Relaxed structures from a DFT study of interstitial N at the coincidence interface of NiAl(110) with Ru(0001)

They can include metastable forms and reference structures, such as a clean host or a free molecule. Learned potentials proposed many of the starting structures, and made any amorphous part.

A periodic cell (Al56NNi56Ru60), relaxed in r2SCAN with the first 31 atoms held:
173
Lattice="0 8.0993 0 -11.4542 -4.0497 0 -1.27 0 22.9982" pbc="T T T"
Ru -9.828 -2.694 18.972
Ru -12.131 -1.323 18.952
Ru -7.493 -1.332 18.971
Ru -9.79 0.001 18.965
Ru -5.289 0.001 19.039
Ru -12.131 1.324 18.952
Ru -7.493 1.334 18.971
Ru -2.93 1.272 18.964
Ru -9.828 2.695 18.972
Ru -5.188 2.766 18.962
Ru -12.036 4.05 19.011
Ru -7.566 4.05 18.987
Ru -5.188 5.334 18.962
Ru -2.93 6.829 18.964
Ru -2.924 4.05 19.089
Al -11.429 -2.161 21.174
Al -8.602 -2.043 21.175
Ni -7.287 0.001 21.225
Ni -4.118 0.001 21.246
Ni -1.669 0.001 21.24
Al -5.777 1.871 21.181
Al -8.602 2.044 21.175
Al -11.429 2.162 21.174
Al -2.874 2.252 21.186
Ni -9.928 4.05 21.223
Ni -4.55 4.05 21.21
Ni -1.196 4.05 21.193
Al -2.874 5.849 21.186
Al -5.777 6.229 21.181
Ni -10.062 0.001 21.402
Ni -7.091 4.05 21.38
Ni -8.75 -2.065 0.228
Ni -5.871 -2.024 0.231
Al -4.428 -0.016 0.211
Ni -8.752 2.03 0.231
Ni -5.876 1.988 0.234
Ni -3.009 2.016 0.202
Ni -0.161 2.019 0.198
Al -10.202 4.033 0.195
Al -1.583 4.035 0.211
Ni -3.015 6.048 0.203
Ni -0.154 6.047 0.198
Al -10.19 -0.021 0.297
Al -7.313 -0.021 0.274
Al -1.589 -0.023 0.296
Al -7.302 4.03 0.257
Al -4.434 4.026 0.308
Ni -8.737 4.009 2.242
Al -1.563 6.032 2.249
Al -10.165 -2.07 2.253
Al -7.294 -2.067 2.262
Ni -8.729 -0.044 2.28
Ni -5.85 -0.043 2.25
Ni -3.004 -0.043 2.269
Al -10.162 1.987 2.259
Al -7.296 1.984 2.268
Al -4.424 1.98 2.26
Al -1.565 1.984 2.252
Ni -5.864 4.004 2.283
Ni -2.98 4.006 2.272
Ni -0.148 4.006 2.272
Al -4.423 6.035 2.259
Ni -0.127 8.056 2.26
Ni -11.572 -2.087 4.28
Ni -8.714 -2.079 4.279
Al -10.149 -0.06 4.288
Al -7.268 -0.06 4.287
Al -4.413 -0.06 4.282
Al -1.545 -0.06 4.277
Ni -11.572 1.965 4.285
Ni -8.714 1.96 4.292
Ni -5.843 1.97 4.292
Ni -2.975 1.963 4.284
Al -10.138 3.989 4.279
Al -7.289 3.989 4.287
Al -4.403 3.989 4.284
Al -1.546 3.988 4.286
Ni -5.844 6.009 4.279
Ni -2.969 6.015 4.277
Al -10.138 -2.108 6.31
Al -7.265 -2.105 6.302
Ni -11.569 -0.078 6.31
Ni -8.702 -0.083 6.295
Ni -5.808 -0.074 6.313
Ni -2.954 -0.076 6.29
Al -10.134 1.946 6.322
Al -7.262 1.94 6.309
Al -4.384 1.945 6.311
Al -1.531 1.948 6.313
Ni -11.554 3.969 6.294
Ni -8.715 3.972 6.311
Ni -5.82 3.978 6.294
Ni -2.942 3.969 6.301
Al -4.369 6 6.289
Al -1.529 5.994 6.317
Ni -8.711 -2.158 8.339
Al -10.122 -0.101 8.29
Al -7.237 -0.107 8.289
Al -4.322 -0.088 8.348
Al -1.514 -0.094 8.281
Ni -5.79 1.901 8.344
Al -7.253 3.913 8.274
Al -4.356 3.95 8.279
Ni -5.75 6 8.284
Ni -11.569 -2.113 8.366
Ni -11.558 1.918 8.386
Ni -8.686 1.918 8.358
Ni -2.929 1.948 8.373
Al -10.143 3.942 8.36
Al -1.513 3.965 8.374
Ni -2.934 5.963 8.373
Al -7.122 -2.305 10.178
Ni -8.687 -0.183 10.195
Ni -5.758 3.849 10.175
Ni -5.782 -0.069 10.281
Ni -2.731 -0.098 10.341
Ni -11.735 3.942 10.348
Ni -8.594 3.944 10.338
Al -10.144 -2.298 10.398
Ni -11.277 -0.081 10.398
Al -4.359 1.802 10.417
Al -7.244 1.892 10.406
Al -10.047 2.048 10.392
Al -1.519 2.168 10.394
Ni -3.168 3.977 10.399
Al -1.508 5.772 10.422
Al -4.395 6.084 10.389
N -7.637 -1.169 11.541
Ru -1.418 4.044 12.511
Ru -5.935 -1.33 12.581
Ru -3.756 0.018 12.602
Ru -1.407 1.277 12.647
Ru -5.948 1.401 12.603
Ru -8.306 2.744 12.625
Ru -3.672 2.729 12.646
Ru -10.526 4.049 12.562
Ru -5.98 4.066 12.63
Ru -8.338 5.375 12.587
Ru -3.661 5.387 12.648
Ru -1.425 6.828 12.635
Ru -10.63 -1.285 12.653
Ru -8.341 0.156 12.693
Ru -10.633 1.298 12.654
Ru -9.814 -2.688 14.721
Ru -12.127 -1.353 14.735
Ru -5.264 0.011 14.735
Ru -12.13 1.36 14.731
Ru -2.95 1.351 14.722
Ru -9.823 2.702 14.748
Ru -5.231 2.728 14.736
Ru -7.529 4.077 14.708
Ru -5.238 5.413 14.719
Ru -2.953 6.767 14.729
Ru -7.522 -1.332 14.788
Ru -9.82 0.009 14.752
Ru -7.506 1.387 14.76
Ru -12.087 4.051 14.768
Ru -2.943 4.056 14.779
Ru -3.724 0.007 16.833
Ru -10.55 4.057 16.841
Ru -1.408 4.054 16.821
Ru -10.572 -1.342 16.893
Ru -5.969 -1.349 16.872
Ru -8.271 0.014 16.886
Ru -10.576 1.344 16.874
Ru -1.401 1.343 16.882
Ru -5.969 1.362 16.883
Ru -8.276 2.715 16.863
Ru -3.682 2.704 16.878
Ru -6.005 4.059 16.901
Ru -8.283 5.399 16.871
Ru -3.685 5.408 16.874
Ru -1.401 6.762 16.881

A slab (Al56NNi56Ru60), relaxed in r2SCAN with the first 31 atoms held:
173
Lattice="0 8.0993 0 -11.4542 -4.0497 0 0 0 33.82" pbc="T T F"
Ru -9.828 -2.691 12.832
Ru -7.493 -1.33 12.831
Ru -9.79 0.003 12.825
Ru -7.493 1.337 12.831
Ru -2.93 1.274 12.824
Ru -9.828 2.698 12.832
Ru -0.677 2.729 12.812
Ru -5.188 2.769 12.822
Ru -7.566 4.053 12.847
Ru -5.188 5.337 12.822
Ru -0.677 5.376 12.812
Ru -2.93 6.832 12.824
Ru -5.289 0.003 12.898
Ru -0.582 0.003 12.871
Ru -2.924 4.053 12.949
Al -11.429 -2.158 15.034
Al -8.602 -2.04 15.035
Al -5.777 -1.868 15.041
Al -5.777 1.874 15.041
Al -8.602 2.047 15.035
Al -11.429 2.165 15.034
Al -2.874 2.255 15.046
Al -2.874 5.851 15.046
Ni -7.287 0.003 15.085
Ni -4.118 0.003 15.106
Ni -1.669 0.003 15.1
Ni -9.928 4.053 15.083
Ni -4.55 4.053 15.07
Ni -1.196 4.053 15.053
Ni -7.091 4.053 15.24
Ni -10.062 0.003 15.262
N -2.923 6.753 5.441
Ru -3.717 0.075 6.44
Ru -3.718 5.338 6.442
Ru -1.297 6.758 6.445
Ru -8.243 -2.702 6.514
Ru -10.531 -1.34 6.518
Ru -6.033 -1.348 6.524
Ru -8.238 0.01 6.512
Ru -10.552 1.351 6.509
Ru -5.968 1.358 6.51
Ru -1.348 1.412 6.528
Ru -8.269 2.706 6.513
Ru -3.671 2.7 6.505
Ru -1.349 3.998 6.523
Ru -10.542 4.057 6.501
Ru -5.966 4.055 6.512
Ru -9.793 -2.692 8.593
Ru -7.51 -1.347 8.592
Ru -9.791 0.005 8.582
Ru -5.21 0.007 8.562
Ru -0.634 0 8.574
Ru -2.927 1.349 8.572
Ru -7.507 1.358 8.594
Ru -9.8 2.699 8.591
Ru -5.212 2.706 8.6
Ru -0.625 2.702 8.584
Ru -7.506 4.049 8.573
Ru -2.934 4.058 8.579
Ru -5.208 5.396 8.578
Ru -0.635 5.41 8.569
Ru -2.921 6.757 8.634
Ru -8.266 -2.7 10.735
Ru -10.56 -1.337 10.747
Ru -5.964 -1.349 10.743
Ru -8.262 0.004 10.733
Ru -3.71 0.009 10.699
Ru -10.564 1.342 10.739
Ru -5.968 1.352 10.724
Ru -8.269 2.707 10.734
Ru -3.669 2.701 10.737
Ru -10.55 4.054 10.698
Ru -5.993 4.055 10.738
Ru -1.403 4.054 10.697
Ru -3.674 5.405 10.74
Ru -1.386 6.762 10.745
Ru -1.389 1.34 10.761
Ni -10.042 -2.044 17.094
Ni -7.161 -2 17.096
Al -8.601 0.005 17.136
Al -5.717 0.004 17.074
Al -0.039 0.004 17.058
Ni -7.16 2.01 17.095
Ni -4.302 2.038 17.067
Ni -1.449 2.04 17.064
Ni -10.041 2.054 17.094
Al -8.591 4.055 17.119
Al -2.875 4.054 17.075
Ni -4.3 6.07 17.066
Ni -1.45 6.069 17.063
Al -2.879 0.005 17.159
Al -5.723 4.055 17.171
Al -0.026 4.055 17.157
Al -8.602 -2.018 19.129
Al -5.731 -2.015 19.129
Ni -10.038 0.007 19.141
Ni -7.157 0.007 19.116
Ni -4.312 0.008 19.135
Ni -1.438 0.007 19.127
Al -8.602 2.032 19.13
Al -5.732 2.029 19.129
Al -2.874 2.033 19.123
Al -0.019 2.028 19.124
Ni -10.045 4.057 19.104
Ni -7.17 4.057 19.145
Ni -4.29 4.057 19.139
Ni -1.458 4.056 19.136
Al -2.875 6.081 19.123
Al -0.019 6.085 19.124
Ni -10.036 -2.013 21.153
Ni -7.171 -2.019 21.156
Al -8.598 0.009 21.154
Al -5.741 0.009 21.157
Al -2.874 0.009 21.154
Al -0.009 0.009 21.152
Ni -10.036 2.03 21.154
Ni -7.171 2.036 21.157
Ni -4.305 2.033 21.159
Ni -1.444 2.032 21.158
Al -8.61 4.058 21.152
Al -5.736 4.059 21.159
Al -2.873 4.058 21.164
Al -0.015 4.058 21.158
Ni -4.305 6.084 21.16
Ni -1.444 6.085 21.156
Al -8.604 -2.015 23.173
Al -5.739 -2.016 23.175
Ni -10.034 0.009 23.195
Ni -7.171 0.009 23.193
Ni -4.308 0.009 23.193
Ni -1.442 0.01 23.191
Al -8.604 2.034 23.173
Al -5.74 2.034 23.175
Al -2.875 2.034 23.177
Al -0.011 2.034 23.175
Ni -10.035 4.059 23.192
Ni -7.174 4.059 23.194
Ni -4.306 4.059 23.196
Ni -1.443 4.059 23.198
Al -2.874 6.084 23.177
Al -0.012 6.084 23.174
Ni -10.034 -2.014 25.185
Ni -7.172 -2.015 25.184
Al -8.603 0.01 25.212
Al -5.74 0.01 25.213
Al -2.875 0.01 25.211
Al -0.012 0.01 25.212
Ni -10.035 2.034 25.185
Ni -7.172 2.036 25.185
Ni -4.308 2.035 25.185
Ni -1.443 2.035 25.187
Al -8.604 4.06 25.212
Al -5.74 4.06 25.212
Al -2.876 4.06 25.216
Al -0.011 4.06 25.214
Ni -4.308 6.085 25.186
Ni -1.443 6.085 25.185
Ni -10.034 0.011 27.126
Ni -7.173 0.011 27.125
Ni -4.306 0.011 27.124
Ni -1.445 0.011 27.125
Ni -10.034 4.06 27.124
Ni -7.171 4.06 27.125
Ni -4.311 4.06 27.126
Ni -1.442 4.06 27.127
Al -8.603 -2.015 27.307
Al -5.74 -2.013 27.307
Al -8.603 2.036 27.307
Al -5.74 2.034 27.307
Al -2.876 2.036 27.307
Al -0.012 2.035 27.307
Al -2.876 6.085 27.307
Al -0.012 6.086 27.308

A slab (Al56NNi56Ru60), relaxed in r2SCAN with the first 31 atoms held:
173
Lattice="0 8.0993 0 -11.4542 -4.0497 0 0 0 33.82" pbc="T T F"
Ru -9.828 -2.691 12.832
Ru -7.493 -1.33 12.831
Ru -9.79 0.003 12.825
Ru -7.493 1.337 12.831
Ru -2.93 1.274 12.824
Ru -9.828 2.698 12.832
Ru -0.677 2.729 12.812
Ru -5.188 2.769 12.822
Ru -7.566 4.053 12.847
Ru -5.188 5.337 12.822
Ru -0.677 5.376 12.812
Ru -2.93 6.832 12.824
Ru -5.289 0.003 12.898
Ru -0.582 0.003 12.871
Ru -2.924 4.053 12.949
Al -11.429 -2.158 15.034
Al -8.602 -2.04 15.035
Al -5.777 -1.868 15.041
Al -5.777 1.874 15.041
Al -8.602 2.047 15.035
Al -11.429 2.165 15.034
Al -2.874 2.255 15.046
Al -2.874 5.851 15.046
Ni -7.287 0.003 15.085
Ni -4.118 0.003 15.106
Ni -1.669 0.003 15.1
Ni -9.928 4.053 15.083
Ni -4.55 4.053 15.07
Ni -1.196 4.053 15.053
Ni -7.091 4.053 15.24
Ni -10.062 0.003 15.262
N -9.013 4.055 5.339
Ru -8.216 -2.647 6.389
Ru -8.219 2.656 6.392
Ru -10.614 4.056 6.38
Ru -5.964 -1.357 6.523
Ru -10.571 -1.289 6.513
Ru -8.256 0.007 6.523
Ru -3.666 0.007 6.518
Ru -10.572 1.3 6.514
Ru -5.966 1.366 6.524
Ru -1.37 1.352 6.525
Ru -3.686 2.699 6.515
Ru -5.904 4.057 6.526
Ru -1.384 4.053 6.517
Ru -3.684 5.41 6.516
Ru -1.371 6.755 6.526
Ru -9.794 -2.695 8.583
Ru -7.505 -1.341 8.611
Ru -9.789 0.004 8.579
Ru -5.215 0.005 8.582
Ru -0.635 0.004 8.608
Ru -7.504 1.347 8.615
Ru -2.922 1.355 8.587
Ru -9.794 2.704 8.584
Ru -5.214 2.704 8.593
Ru -0.633 2.698 8.586
Ru -7.507 4.053 8.574
Ru -2.931 4.052 8.593
Ru -5.214 5.405 8.595
Ru -0.633 5.407 8.586
Ru -2.923 6.752 8.586
Ru -8.268 -2.7 10.72
Ru -10.558 -1.34 10.741
Ru -5.965 -1.35 10.737
Ru -8.266 0.003 10.746
Ru -3.708 0.003 10.703
Ru -10.559 1.346 10.74
Ru -5.964 1.356 10.738
Ru -8.268 2.706 10.721
Ru -3.672 2.701 10.744
Ru -10.548 4.053 10.69
Ru -5.998 4.054 10.742
Ru -1.403 4.053 10.682
Ru -3.671 5.405 10.743
Ru -1.388 1.346 10.752
Ru -1.388 6.759 10.752
Ni -10.041 -2.047 17.094
Ni -7.16 -2.003 17.095
Al -8.601 0.001 17.136
Al -5.716 0.002 17.074
Al -0.038 0.002 17.058
Ni -10.041 2.05 17.094
Ni -7.16 2.005 17.095
Ni -4.3 2.035 17.066
Ni -1.449 2.036 17.064
Al -8.59 4.051 17.119
Al -2.874 4.051 17.076
Ni -4.301 6.067 17.066
Ni -1.448 6.066 17.064
Al -2.879 0.001 17.159
Al -5.722 4.05 17.171
Al -0.025 4.051 17.157
Al -8.601 -2.025 19.129
Al -5.73 -2.023 19.129
Ni -10.038 -0.001 19.142
Ni -7.156 -0.001 19.116
Ni -4.311 0 19.135
Ni -1.437 0 19.127
Al -8.601 2.025 19.129
Al -5.73 2.022 19.128
Al -2.874 2.026 19.123
Al -0.018 2.021 19.124
Ni -10.044 4.049 19.103
Ni -7.169 4.049 19.145
Ni -4.289 4.049 19.139
Ni -1.456 4.05 19.136
Al -2.874 6.073 19.123
Al -0.018 6.078 19.124
Ni -10.034 -2.023 21.153
Ni -7.17 -2.03 21.155
Al -8.597 -0.002 21.154
Al -5.739 -0.002 21.157
Al -2.873 -0.002 21.154
Al -0.008 -0.002 21.152
Ni -10.035 2.02 21.153
Ni -7.169 2.026 21.156
Ni -4.303 2.022 21.158
Ni -1.442 2.021 21.158
Al -8.609 4.048 21.152
Al -5.734 4.048 21.159
Al -2.872 4.048 21.164
Al -0.014 4.048 21.158
Ni -4.303 6.074 21.16
Ni -1.442 6.074 21.156
Al -8.602 -2.027 23.173
Al -5.738 -2.028 23.175
Ni -10.033 -0.003 23.195
Ni -7.17 -0.003 23.193
Ni -4.306 -0.003 23.192
Ni -1.44 -0.003 23.191
Al -8.602 2.022 23.173
Al -5.738 2.022 23.175
Al -2.873 2.022 23.177
Al -0.01 2.022 23.175
Ni -10.033 4.047 23.191
Ni -7.172 4.047 23.193
Ni -4.305 4.047 23.196
Ni -1.441 4.047 23.197
Al -2.873 6.072 23.177
Al -0.01 6.072 23.174
Ni -10.032 -2.028 25.185
Ni -7.17 -2.029 25.184
Al -8.601 -0.003 25.212
Al -5.738 -0.004 25.213
Al -2.873 -0.003 25.211
Al -0.01 -0.003 25.212
Ni -10.032 2.02 25.185
Ni -7.17 2.022 25.185
Ni -4.306 2.021 25.184
Ni -1.441 2.021 25.186
Al -8.602 4.046 25.212
Al -5.738 4.046 25.212
Al -2.874 4.046 25.216
Al -0.009 4.046 25.214
Ni -4.306 6.071 25.186
Ni -1.441 6.071 25.185
Ni -10.032 -0.004 27.126
Ni -7.171 -0.004 27.125
Ni -4.304 -0.004 27.124
Ni -1.443 -0.004 27.125
Ni -10.032 4.046 27.124
Ni -7.169 4.045 27.125
Ni -4.308 4.046 27.127
Ni -1.44 4.046 27.127
Al -8.601 -2.029 27.307
Al -5.738 -2.028 27.307
Al -8.601 2.021 27.308
Al -5.738 2.02 27.307
Al -2.874 2.021 27.307
Al -0.009 2.021 27.307
Al -2.874 6.07 27.307
Al -0.01 6.071 27.307

A slab (Al56NNi56Ru60), relaxed in r2SCAN with the first 31 atoms held:
173
Lattice="0 8.0993 0 -11.4542 -4.0497 0 0 0 33.82" pbc="T T F"
Ru -9.828 -2.691 12.832
Ru -7.493 -1.33 12.831
Ru -9.79 0.003 12.825
Ru -7.493 1.337 12.831
Ru -2.93 1.274 12.824
Ru -9.828 2.698 12.832
Ru -0.677 2.729 12.812
Ru -5.188 2.769 12.822
Ru -7.566 4.053 12.847
Ru -5.188 5.337 12.822
Ru -0.677 5.376 12.812
Ru -2.93 6.832 12.824
Ru -5.289 0.003 12.898
Ru -0.582 0.003 12.871
Ru -2.924 4.053 12.949
Al -11.429 -2.158 15.034
Al -8.602 -2.04 15.035
Al -5.777 -1.868 15.041
Al -5.777 1.874 15.041
Al -8.602 2.047 15.035
Al -11.429 2.165 15.034
Al -2.874 2.255 15.046
Al -2.874 5.851 15.046
Ni -7.287 0.003 15.085
Ni -4.118 0.003 15.106
Ni -1.669 0.003 15.1
Ni -9.928 4.053 15.083
Ni -4.55 4.053 15.07
Ni -1.196 4.053 15.053
Ni -7.091 4.053 15.24
Ni -10.062 0.003 15.262
Ru -8.252 -2.698 6.513
Ru -10.545 -1.342 6.512
Ru -5.961 -1.349 6.513
Ru -8.248 0.007 6.511
Ru -3.679 0.007 6.515
Ru -10.545 1.351 6.513
Ru -5.961 1.358 6.514
Ru -1.383 1.357 6.516
Ru -8.253 2.707 6.512
Ru -3.672 2.699 6.515
Ru -10.538 4.056 6.505
Ru -5.963 4.057 6.519
Ru -1.385 4.056 6.509
Ru -3.672 5.41 6.515
Ru -1.383 6.752 6.515
Ru -9.795 -2.692 8.586
Ru -7.506 -1.346 8.592
Ru -9.793 0.003 8.575
Ru -5.219 0.004 8.579
Ru -0.631 0.004 8.587
Ru -7.506 1.354 8.593
Ru -2.922 1.354 8.586
Ru -9.795 2.699 8.586
Ru -5.214 2.707 8.592
Ru -0.631 2.701 8.581
Ru -7.505 4.053 8.574
Ru -2.928 4.053 8.588
Ru -5.214 5.401 8.594
Ru -0.631 5.407 8.581
Ru -2.923 6.753 8.584
Ru -8.268 -2.7 10.733
Ru -10.56 -1.337 10.742
Ru -5.968 -1.348 10.73
Ru -8.264 0.003 10.732
Ru -3.708 0.004 10.7
Ru -10.56 1.343 10.741
Ru -1.39 1.346 10.745
Ru -5.967 1.356 10.729
Ru -8.268 2.707 10.734
Ru -3.672 2.702 10.743
Ru -10.546 4.053 10.699
Ru -5.995 4.053 10.741
Ru -1.402 4.054 10.681
Ru -3.672 5.404 10.742
Ru -1.39 6.76 10.745
Ni -10.042 -2.045 17.092
Ni -7.161 -2.001 17.097
Al -8.604 0.004 17.137
Al -5.717 0.004 17.074
Al -0.038 0.004 17.055
Ni -7.161 2.009 17.097
Ni -4.3 2.039 17.067
Ni -1.447 2.038 17.061
Ni -10.042 2.054 17.092
Al -8.591 4.054 17.117
Al -2.87 4.054 17.077
Ni -4.299 6.069 17.067
Ni -1.448 6.07 17.061
Al -2.879 0.005 17.157
Al -5.721 4.054 17.172
Al -0.025 4.054 17.158
Al -8.607 -2.019 19.129
Al -5.73 -2.017 19.128
Ni -10.043 0.006 19.149
Ni -7.162 0.005 19.115
Ni -4.308 0.006 19.131
Ni -1.433 0.006 19.122
Al -8.607 2.03 19.13
Al -5.73 2.028 19.128
Al -2.868 2.032 19.123
Al -0.018 2.029 19.125
Ni -10.048 4.055 19.1
Ni -7.173 4.055 19.141
Ni -4.282 4.055 19.139
Ni -1.45 4.056 19.144
Al -2.868 6.079 19.123
Al -0.017 6.082 19.125
Al -5.735 0.006 21.145
Al -2.871 0.006 21.144
Al -0.007 0.006 21.147
Al -8.61 4.056 21.143
Al -5.738 4.056 21.147
Ni -10.041 -2.023 21.163
Ni -7.178 -2.018 21.151
Al -8.613 0.006 21.16
Ni -10.042 2.035 21.165
Ni -7.178 2.031 21.152
Ni -4.294 2.034 21.155
Ni -1.434 2.023 21.168
Al -2.855 4.056 21.171
Al -0.013 4.056 21.177
Ni -4.294 6.078 21.155
Ni -1.435 6.09 21.166
Al -8.613 -2.017 23.177
Al -5.738 -2.018 23.155
Ni -10.055 0.007 23.24
Ni -7.17 0.007 23.162
Ni -4.293 0.007 23.175
Ni -1.436 0.007 23.172
Al -8.613 2.031 23.177
Al -5.738 2.032 23.154
Al -2.861 2.031 23.18
Al -0.009 2.034 23.202
Ni -10.037 4.056 23.173
Ni -7.184 4.056 23.177
Ni -4.304 4.056 23.166
Ni -1.418 4.056 23.242
Al -2.861 6.081 23.18
Al -0.01 6.079 23.202
Ni -10.043 -2.024 25.225
Ni -7.165 -2.033 25.161
Al -8.563 0.007 25.166
Al -5.746 0.006 25.166
Al -2.87 0.007 25.211
Al -0.01 0.007 25.195
Ni -10.043 2.039 25.226
Ni -7.165 2.047 25.161
Ni -4.31 2.017 25.161
Ni -1.43 2.025 25.227
Al -8.604 4.057 25.212
Al -5.73 4.058 25.166
Al -2.911 4.057 25.17
Ni -4.31 6.096 25.162
Ni -1.431 6.089 25.226
Al -0.01 4.057 25.344
Ni -7.143 0.008 27.11
Ni -4.386 0.008 27.1
Ni -1.41 0.008 27.144
Ni -10.065 4.057 27.143
Ni -7.087 4.057 27.102
Ni -4.334 4.057 27.112
Ni -9.658 0.007 27.217
Ni -1.816 4.058 27.221
Al -8.517 -2.095 27.311
Al -5.738 -2.017 27.301
Al -5.738 2.032 27.303
Al -2.957 1.956 27.31
Al -8.518 2.109 27.31
Al -0.01 2.098 27.34
Al -0.009 6.016 27.34
Al -2.957 6.159 27.311
N -0.01 4.057 27.6

A slab (Al56NNi56Ru60), relaxed in r2SCAN with the first 31 atoms held:
173
Lattice="0 8.0993 0 -11.4542 -4.0497 0 0 0 33.82" pbc="T T F"
Ru -9.828 -2.691 12.832
Ru -7.493 -1.33 12.831
Ru -9.79 0.003 12.825
Ru -7.493 1.337 12.831
Ru -2.93 1.274 12.824
Ru -9.828 2.698 12.832
Ru -0.677 2.729 12.812
Ru -5.188 2.769 12.822
Ru -7.566 4.053 12.847
Ru -5.188 5.337 12.822
Ru -0.677 5.376 12.812
Ru -2.93 6.832 12.824
Ru -5.289 0.003 12.898
Ru -0.582 0.003 12.871
Ru -2.924 4.053 12.949
Al -11.429 -2.158 15.034
Al -8.602 -2.04 15.035
Al -5.777 -1.868 15.041
Al -5.777 1.874 15.041
Al -8.602 2.047 15.035
Al -11.429 2.165 15.034
Al -2.874 2.255 15.046
Al -2.874 5.851 15.046
Ni -7.287 0.003 15.085
Ni -4.118 0.003 15.106
Ni -1.669 0.003 15.1
Ni -9.928 4.053 15.083
Ni -4.55 4.053 15.07
Ni -1.196 4.053 15.053
Ni -7.091 4.053 15.24
Ni -10.062 0.003 15.262
Ru -8.252 -2.699 6.512
Ru -5.961 -1.351 6.513
Ru -10.545 -1.343 6.512
Ru -8.248 0.006 6.511
Ru -3.679 0.006 6.515
Ru -10.545 1.35 6.512
Ru -5.961 1.357 6.514
Ru -1.383 1.355 6.516
Ru -8.252 2.706 6.512
Ru -3.672 2.697 6.515
Ru -10.537 4.055 6.504
Ru -5.963 4.056 6.519
Ru -1.384 4.055 6.508
Ru -3.673 5.409 6.515
Ru -1.382 6.751 6.515
Ru -9.795 -2.693 8.586
Ru -7.506 -1.347 8.592
Ru -9.792 0.003 8.575
Ru -5.219 0.003 8.579
Ru -0.631 0.003 8.587
Ru -7.506 1.354 8.593
Ru -2.922 1.353 8.586
Ru -9.795 2.699 8.586
Ru -5.214 2.706 8.591
Ru -0.631 2.7 8.581
Ru -7.505 4.052 8.574
Ru -2.928 4.053 8.588
Ru -5.214 5.4 8.594
Ru -0.631 5.406 8.581
Ru -2.923 6.752 8.584
Ru -8.268 -2.701 10.733
Ru -10.56 -1.337 10.742
Ru -5.967 -1.349 10.73
Ru -8.263 0.003 10.733
Ru -3.708 0.003 10.701
Ru -10.56 1.343 10.741
Ru -1.39 1.346 10.745
Ru -5.967 1.355 10.729
Ru -8.268 2.707 10.734
Ru -3.672 2.702 10.743
Ru -10.546 4.053 10.699
Ru -5.995 4.053 10.74
Ru -1.402 4.053 10.681
Ru -3.672 5.404 10.742
Ru -1.39 6.76 10.745
Ni -10.041 -2.045 17.095
Ni -7.157 -2.001 17.096
Al -8.599 0.003 17.136
Al -5.714 0.003 17.073
Al -0.04 0.003 17.058
Ni -7.157 2.009 17.094
Ni -4.301 2.038 17.066
Ni -1.452 2.038 17.062
Ni -10.041 2.052 17.095
Al -8.589 4.054 17.119
Al -2.876 4.053 17.075
Ni -4.3 6.069 17.065
Ni -1.453 6.068 17.064
Al -2.882 0.004 17.158
Al -5.72 4.054 17.17
Al -0.028 4.054 17.157
Al -8.595 -2.022 19.13
Al -5.726 -2.018 19.131
Ni -10.038 0.004 19.136
Ni -7.147 0.004 19.115
Ni -4.311 0.004 19.14
Ni -1.448 0.004 19.127
Al -8.596 2.03 19.125
Al -5.726 2.026 19.13
Al -2.879 2.03 19.124
Al -0.024 2.025 19.119
Ni -10.045 4.054 19.099
Ni -7.158 4.054 19.145
Ni -4.29 4.054 19.143
Ni -1.467 4.055 19.136
Al -2.879 6.078 19.126
Al -0.025 6.083 19.124
Ni -10.038 -2.018 21.138
Al -8.589 0.003 21.14
Al -0.017 0.003 21.139
Ni -10.032 2.026 21.138
Al -8.601 4.055 21.139
Al -0.023 4.055 21.145
Ni -7.15 -2.024 21.162
Al -5.731 0.003 21.166
Al -2.882 0.003 21.163
Ni -7.156 2.032 21.151
Ni -4.304 2.028 21.171
Ni -1.457 2.027 21.153
Al -5.726 4.055 21.169
Al -2.881 4.055 21.174
Ni -4.304 6.079 21.176
Ni -1.463 6.08 21.163
Al -8.604 -2.021 23.148
Al -0.009 6.079 23.15
Al -5.718 -2.021 23.222
Ni -10.033 0.004 23.157
Ni -7.16 0 23.181
Ni -4.307 0.007 23.219
Ni -1.451 0.001 23.179
Al -8.601 2.028 23.152
Al -5.739 2.029 23.196
Al -2.873 2.028 23.198
Al -0.012 2.028 23.153
Ni -4.305 4.05 23.223
Ni -10.034 4.053 23.153
Ni -7.162 4.056 23.182
Ni -1.452 4.057 23.186
Al -2.893 6.079 23.224
Al -11.443 -4.046 25.163
Ni -10.027 -2.02 25.172
Ni -7.214 -2.021 25.18
Al -11.443 0.004 25.165
Al -8.623 0.004 25.163
Al -5.769 0.016 25.228
Al -2.844 0.016 25.229
Ni -10.039 2.028 25.172
Ni -7.22 2.03 25.186
Ni -4.307 2.029 25.232
Ni -1.392 2.029 25.188
Al -5.769 4.041 25.23
Al -2.844 4.041 25.232
Al -8.624 4.054 25.163
Ni -1.399 6.078 25.181
Ni -4.306 6.078 25.323
Ni -10.032 0.004 27.102
Ni -7.289 0.033 27.101
Ni -4.307 -0.047 27.131
Ni -1.321 0.031 27.101
Ni -7.292 4.027 27.101
Ni -1.322 4.025 27.103
Ni -10.033 4.054 27.101
Ni -4.306 4.105 27.133
Al -11.443 -2.021 27.333
Al -8.694 -2.021 27.338
Al -11.372 2.029 27.338
Al -8.623 2.029 27.333
Al -5.749 2.029 27.277
Al -2.864 2.028 27.277
Al -6.091 -2.021 27.378
Al -2.521 6.08 27.379
N -4.306 6.078 27.531
